Relaxed surfaces of CoSb2Sr2 (I-42d)

Miller indices refer to the conventional cell with roughly a = 6.7 Å, c = 13.0 Å. A slab's termination, or an adsorbate's site, needn't be the most stable one. Unless it was free, the lattice is the bulk crystal's, which may come from another functional.

A (101) slab (8 Co, 16 Sb and 16 Sr atoms), relaxed in r2SCAN+rVV10:
40
Lattice="6.7669 0 0 0 14.8455 0 0 0 27.446" pbc="T T F"
Sb 1.276 11.146 7.733
Sr 4.649 11.243 7.796
Sr 4.971 6.753 8.922
Sr 1.74 14.229 8.868
Sb 1.601 6.315 9.49
Sb 5.133 13.895 9.587
Co 0.086 11.786 9.948
Co 3.087 4.382 10.21
Sr 2.117 9.52 10.647
Sb 5.5 9.502 10.603
Sr 5.56 2.1 10.721
Sb 2.178 2.071 10.771
Co 0.005 7.252 11.334
Co 3.461 14.655 11.525
Sb 5.032 5.234 11.778
Sb 1.765 12.641 11.874
Sr 5.163 12.234 12.599
Sr 1.575 4.895 12.695
Sb 1.303 8.029 13.676
Sr 4.684 7.981 13.672
Sr 1.309 0.525 13.776
Sb 4.705 0.504 13.775
Sr 4.95 3.657 14.705
Sr 1.774 11.137 14.871
Sb 1.698 3.31 15.616
Sb 5.136 10.72 15.599
Co 0.064 8.716 15.935
Co 3.408 1.284 16.112
Sr 2.18 6.435 16.714
Sb 5.551 6.433 16.684
Sr 5.489 13.875 16.827
Sb 2.107 13.89 16.853
Co 6.555 4.106 17.114
Co 3.469 11.589 17.512
Sb 1.74 9.475 17.876
Sb 4.96 2.283 17.955
Sr 1.585 1.806 18.527
Sr 5.109 9.126 18.602
Sr 1.265 12.137 19.655
Sb 4.661 12.221 19.723

A (101) slab (4 Co, 8 Sb and 8 Sr atoms, net moment 0.1 μB), relaxed in r2SCAN+rVV10 with the first 6 atoms held:
20
Lattice="6.7669 0 0 -3.3834 7.4228 0 0 0 26.3348" pbc="T T F"
Sr 5.075 0.497 11.501
Sr 1.248 3.639 12.612
Sb 4.646 3.639 12.612
Sr -1.692 6.782 13.723
Sb 1.692 6.384 14.5
Co 3.383 4.338 14.87
Sr 1.735 2.418 7.847
Sb 5.143 2.092 8.389
Co 6.586 0.116 9.023
Sb 2.211 5.179 9.517
Sr -1.191 5.188 9.578
Co 3.455 2.99 10.36
Sb 1.734 0.87 10.679
Sb 2.089 2.106 15.654
Sr 5.483 2.076 15.693
Co -0.007 7.276 16.383
Sb -1.714 5.214 16.719
Sr 1.688 4.852 17.495
Sr 1.208 0.414 18.554
Sb 4.572 0.513 18.6

A (100) slab (8 Co, 16 Sb and 16 Sr atoms), relaxed in r2SCAN+rVV10:
40
Lattice="6.7669 0 0 0 13.2136 0 0 0 28.9338" pbc="T T F"
Co 3.438 3.336 8.168
Sb 1.825 1.669 8.907
Sr 5.003 8.274 8.963
Sr 1.999 11.579 9.318
Sb 5.38 11.425 9.428
Sr 1.24 4.975 9.481
Sb 4.689 5.014 9.456
Sr 5.294 1.451 9.759
Sb 1.663 8.241 9.8
Co 6.727 9.857 11.084
Co 3.33 6.664 11.162
Sr 1.791 1.665 12.339
Sb 5.04 8.232 12.373
Sr 4.608 11.54 12.747
Sb 1.245 11.578 12.732
Sr 5.509 4.939 12.817
Sb 2.104 4.974 12.827
Sb 5.124 1.656 13.166
Sr 1.639 8.276 13.225
Co 0.028 0.008 14.427
Co 3.412 3.296 14.507
Sr 5.022 8.241 15.709
Sb 1.741 1.647 15.768
Sb 5.487 11.543 16.108
Sr 2.125 11.578 16.117
Sb 4.629 4.939 16.203
Sr 1.225 4.977 16.187
Sr 5.174 1.638 16.596
Sb 1.656 8.284 16.561
Co 3.343 6.66 17.85
Co 6.713 9.852 17.772
Sb 5.047 8.276 19.134
Sr 1.911 1.853 19.175
Sb 1.996 5.092 19.506
Sb 1.306 11.502 19.477
Sr 4.625 11.543 19.453
Sr 5.382 4.938 19.616
Sb 5.209 1.634 20.027
Sr 1.619 8.242 19.972
Co 0.059 13.182 20.765

A (001) slab (8 Co, 16 Sb and 16 Sr atoms, net moment 0.3 μB), relaxed in r2SCAN+rVV10 with the first 18 atoms held:
40
Lattice="6.7669 0 0 0 13.5338 0 0 0 28.6136" pbc="T T F"
Sr 1.692 1.248 12.655
Sb 5.075 2.121 12.655
Sb 1.692 4.646 12.655
Sr 5.075 5.518 12.655
Sr 1.692 8.015 12.655
Sb 5.075 8.888 12.655
Sb 1.692 11.412 12.655
Sr 5.075 12.285 12.655
Co 0 3.383 14.307
Co 0 10.15 14.307
Sb 1.262 1.692 15.958
Sr 4.632 1.692 15.958
Sr 2.135 5.075 15.958
Sb 5.505 5.075 15.958
Sb 1.262 8.459 15.958
Sr 4.632 8.459 15.958
Sr 2.135 11.842 15.958
Sb 5.505 11.842 15.958
Co 3.383 0 8.293
Sb 2.115 1.82 9.322
Sr 5.568 1.808 9.344
Sr 1.522 5.276 9.297
Sr 5.245 8.258 9.297
Sr 1.199 11.726 9.344
Sb 4.652 11.713 9.322
Sb 4.882 4.98 9.4
Sb 1.885 8.554 9.4
Co 3.452 3.426 11.044
Co 3.315 10.108 11.044
Co 0 0 17.54
Co 0 6.767 17.65
Sr 1.57 2.114 19.238
Sb 1.524 5.364 19.215
Sb 5.242 8.169 19.215
Sr 5.197 11.42 19.238
Sb 5.091 1.392 19.303
Sr 4.875 4.862 19.309
Sr 1.892 8.671 19.309
Sb 1.675 12.142 19.303
Co 3.383 0 20.39

A (110) slab (6 Co, 12 Sb and 12 Sr atoms), relaxed in r2SCAN+rVV10:
30
Lattice="8.1575 0 0 -2.5442 7.7506 0 0 0 27.9892" pbc="T T F"
Sb 0.254 3.171 7.66
Sr 2.593 0.828 7.85
Co 2.474 4.06 8.284
Sr 5.704 4.932 8.39
Sb 2.741 6.573 8.353
Sr 7.053 1.234 10.008
Sb 4.03 2.68 10.096
Co 1.63 7.689 10.415
Sb -1.037 6.993 10.634
Sr 1.263 4.58 10.843
Sr 5.398 4.571 12.478
Sb 3.078 7.012 12.509
Co 5.613 7.735 12.769
Sr 2.937 1.198 13.038
Sb -0.091 2.626 13.148
Sb -1.363 6.501 14.839
Sr 1.665 5.074 14.949
Co 6.885 3.86 15.218
Sr 6.67 0.696 15.509
Sb 4.35 3.136 15.478
Sr 2.534 0.705 17.144
Sb 0.234 3.118 17.353
Co 2.902 3.813 17.572
Sb 2.757 6.556 17.892
Sr 5.78 5.11 17.979
Sr 6.975 1.057 19.598
Sb 4.012 2.698 19.634
Co 3.745 0.184 19.702
Sr 1.32 4.703 20.137
Sb -1.019 7.047 20.327
